Relaxed structures: Hf3Zr3CoSb2

In Hf3Zr3CoSb2, every Zr atom was replaced by Sc or Ti. Each began in the structure of Hf3Zr3CoSb2, and the atoms and the lattice relaxed within its symmetry.

Hf3Zr3CoSb2 (P-62m), relaxed in LDA (VASP):
{"group": "P-62m", "cell": {"a": 7.629, "c": 3.538}, "sites": [["Co", "1b", 0, 0, 0.5], ["Hf", "3f", 0, 0.7629, 0], ["Sb", "2c", "1/3", "2/3", 0], ["Zr", "3g", 0, 0.4009, 0.5]]}

Hf3Zr3CoSb2 (P-62m), relaxed in SG4 (VASP):
{"group": "P-62m", "cell": {"a": 7.69, "c": 3.564}, "sites": [["Co", "1b", 0, 0, 0.5], ["Hf", "3f", 0, 0.7621, 0], ["Sb", "2c", "1/3", "2/3", 0], ["Zr", "3g", 0, 0.4014, 0.5]]}

Hf3Zr3CoSb2 (P-62m), relaxed in rSCAN (VASP):
{"group": "P-62m", "cell": {"a": 7.728, "c": 3.607}, "sites": [["Co", "1b", 0, 0, 0.5], ["Hf", "3f", 0, 0.7642, 0], ["Sb", "2c", "1/3", "2/3", 0], ["Zr", "3g", 0, 0.401, 0.5]]}

Hf3Zr3CoSb2 (P-62m), relaxed in HSE06 (our DFT code):
{"group": "P-62m", "cell": {"a": 7.756, "c": 3.573}, "sites": [["Co", "1b", 0, 0, 0.5], ["Hf", "3f", 0, 0.7629, 0], ["Sb", "2c", "1/3", "2/3", 0], ["Zr", "3g", 0, 0.4028, 0.5]]}

Hf3Sc3CoSb2 (P-62m), relaxed in PBEsol (our DFT code):
{"group": "P-62m", "cell": {"a": 7.659, "c": 3.645}, "sites": [["Co", "1b", 0, 0, 0.5], ["Hf", "3f", 0, 0.7653, 0], ["Sb", "2c", "1/3", "2/3", 0], ["Sc", "3g", 0, 0.3964, 0.5]]}

Hf3Sc3CoSb2 (P-62m), relaxed in LDA (VASP):
{"group": "P-62m", "cell": {"a": 7.598, "c": 3.597}, "sites": [["Co", "1b", 0, 0, 0.5], ["Hf", "3f", 0, 0.7656, 0], ["Sb", "2c", "1/3", "2/3", 0], ["Sc", "3g", 0, 0.396, 0.5]]}

Hf3Sc3CoSb2 (P-62m), relaxed in SG4 (VASP):
{"group": "P-62m", "cell": {"a": 7.672, "c": 3.64}, "sites": [["Co", "1b", 0, 0, 0.5], ["Hf", "3f", 0, 0.7653, 0], ["Sb", "2c", "1/3", "2/3", 0], ["Sc", "3g", 0, 0.3967, 0.5]]}

Hf3Sc3CoSb2 (P-62m), relaxed in rSCAN (VASP):
{"group": "P-62m", "cell": {"a": 7.702, "c": 3.711}, "sites": [["Co", "1b", 0, 0, 0.5], ["Hf", "3f", 0, 0.7688, 0], ["Sb", "2c", "1/3", "2/3", 0], ["Sc", "3g", 0, 0.3957, 0.5]]}

Hf3Sc3CoSb2 (P-62m), relaxed in HSE06 (our DFT code):
{"group": "P-62m", "cell": {"a": 7.732, "c": 3.7}, "sites": [["Co", "1b", 0, 0, 0.5], ["Hf", "3f", 0, 0.7688, 0], ["Sb", "2c", "1/3", "2/3", 0], ["Sc", "3g", 0, 0.3968, 0.5]]}

Hf3Ti3CoSb2 (P-62m), relaxed in PBEsol (our DFT code):
{"group": "P-62m", "cell": {"a": 7.532, "c": 3.394}, "sites": [["Co", "1b", 0, 0, 0.5], ["Hf", "3f", 0, 0.7556, 0], ["Sb", "2c", "1/3", "2/3", 0], ["Ti", "3g", 0, 0.3989, 0.5]]}

Hf3Ti3CoSb2 (P-62m), relaxed in LDA (VASP):
{"group": "P-62m", "cell": {"a": 7.473, "c": 3.359}, "sites": [["Co", "1b", 0, 0, 0.5], ["Hf", "3f", 0, 0.7563, 0], ["Sb", "2c", "1/3", "2/3", 0], ["Ti", "3g", 0, 0.3987, 0.5]]}

Hf3Ti3CoSb2 (P-62m), relaxed in SG4 (VASP):
{"group": "P-62m", "cell": {"a": 7.539, "c": 3.389}, "sites": [["Co", "1b", 0, 0, 0.5], ["Hf", "3f", 0, 0.7558, 0], ["Sb", "2c", "1/3", "2/3", 0], ["Ti", "3g", 0, 0.399, 0.5]]}

Hf3Ti3CoSb2 (P-62m), relaxed in rSCAN (VASP):
{"group": "P-62m", "cell": {"a": 7.566, "c": 3.429}, "sites": [["Co", "1b", 0, 0, 0.5], ["Hf", "3f", 0, 0.7573, 0], ["Sb", "2c", "1/3", "2/3", 0], ["Ti", "3g", 0, 0.3999, 0.5]]}

Hf3Ti3CoSb2 (P-62m), relaxed in HSE06 (our DFT code):
{"group": "P-62m", "cell": {"a": 7.573, "c": 3.413}, "sites": [["Co", "1b", 0, 0, 0.5], ["Hf", "3f", 0, 0.7563, 0], ["Sb", "2c", "1/3", "2/3", 0], ["Ti", "3g", 0, 0.401, 0.5]]}

Hf3Ti3CoSb2 (P-62m), held on the lattice of Hf3Zr3CoSb2, relaxed in r2SCAN (our DFT code):
{"group": "P-62m", "cell": {"a": 7.738, "c": 3.617}, "sites": [["Co", "1b", 0, 0, 0.5], ["Hf", "3f", 0, 0.7617, 0], ["Sb", "2c", "1/3", "2/3", 0], ["Ti", "3g", 0, 0.397, 0.5]]}

Hf3Ti3CoSb2 (P-62m), held on the lattice of Hf3Zr3CoSb2, relaxed in PBEsol (our DFT code):
{"group": "P-62m", "cell": {"a": 7.681, "c": 3.569}, "sites": [["Co", "1b", 0, 0, 0.5], ["Hf", "3f", 0, 0.7604, 0], ["Sb", "2c", "1/3", "2/3", 0], ["Ti", "3g", 0, 0.3969, 0.5]]}

Hf3Ti3CoSb2 (P-62m), held on the lattice of Hf3Zr3CoSb2, relaxed in LDA (VASP):
{"group": "P-62m", "cell": {"a": 7.629, "c": 3.538}, "sites": [["Co", "1b", 0, 0, 0.5], ["Hf", "3f", 0, 0.7613, 0], ["Sb", "2c", "1/3", "2/3", 0], ["Ti", "3g", 0, 0.3965, 0.5]]}

Hf3Ti3CoSb2 (P-62m), held on the lattice of Hf3Zr3CoSb2, relaxed in SG4 (VASP):
{"group": "P-62m", "cell": {"a": 7.69, "c": 3.564}, "sites": [["Co", "1b", 0, 0, 0.5], ["Hf", "3f", 0, 0.7605, 0], ["Sb", "2c", "1/3", "2/3", 0], ["Ti", "3g", 0, 0.3974, 0.5]]}

Hf3Ti3CoSb2 (P-62m), held on the lattice of Hf3Zr3CoSb2, relaxed in rSCAN (VASP):
{"group": "P-62m", "cell": {"a": 7.728, "c": 3.607}, "sites": [["Co", "1b", 0, 0, 0.5], ["Hf", "3f", 0, 0.7624, 0], ["Sb", "2c", "1/3", "2/3", 0], ["Ti", "3g", 0, 0.3969, 0.5]]}

Hf3Ti3CoSb2 (P-62m), held on the lattice of Hf3Zr3CoSb2, relaxed in HSE06 (our DFT code):
{"group": "P-62m", "cell": {"a": 7.756, "c": 3.574}, "sites": [["Co", "1b", 0, 0, 0.5], ["Hf", "3f", 0, 0.7604, 0], ["Sb", "2c", "1/3", "2/3", 0], ["Ti", "3g", 0, 0.3999, 0.5]]}
